Cubic Hg3Sb2P4 from first principles

This crystal was built from Zn3Sb2P4 (P-43m; itself a randomly generated crystal) by replacing Zn by Hg.

r2SCAN: meta-GGA DFT (VASP), gave the structure
PBEsol: plane-wave DFT (GPAW), relaxed for itself
MACE-MPA-0: machine-learned potential, relaxed for itself

Computing times, on virtual CPUs of a shared server
Method | k-points | One run
r2SCAN (VASP) | 5×5×5 | not given
r2SCAN (GPAW) | 5×5×5 | 6.1 min on 8 CPUs
PBEsol (GPAW) | 5×5×5 | 71 s on 2 CPUs
r2SCAN+rVV10 (VASP) | 5×5×5 | not given
MACE-MPA-0 | n/a | under 1 s on 1 CPU
One run is the wall time to compute the 9-atom cell from scratch, at fixed geometry with those k-points, plus any analysis of its bands, orbitals and charges, which differs between methods.

The density of states is a broadened average over interpolated bands, and can be 20% or more from the value at the Fermi level itself. The orbitals' densities at the program's own Fermi level add up to more than the r2SCAN density of states. Two such values in three are over 10% too low, and some by half. The formation energy's elemental references include orthorhombic P.

Cubic, P-43m (No. 215), with a = 6.219 Å
P 4e (0.251, 0.251, 0.251)
Hg 3d (0, 0, 1/2)
Sb 1a (0, 0, 0), 1b (1/2, 1/2, 1/2)

Method | Formation energy (eV/atom) | Volume per atom (Å³) | Bulk modulus (GPa) | Density of states at E_F (states/eV per atom)
r2SCAN | 0.416 | 26.72 | n/a | 0.14
PBEsol | 0.339 | 26.11 | n/a | 0.16
MACE-MPA-0 | 0.341 | 26.60 | 46 | n/a

It has no band gap in r2SCAN, and the states at the Fermi level are mainly Sb p and P p.

At 0 K, MACE-MPA-0 finds no imaginary vibration in a supercell of 72 atoms. In r2SCAN it is unstable against its elements.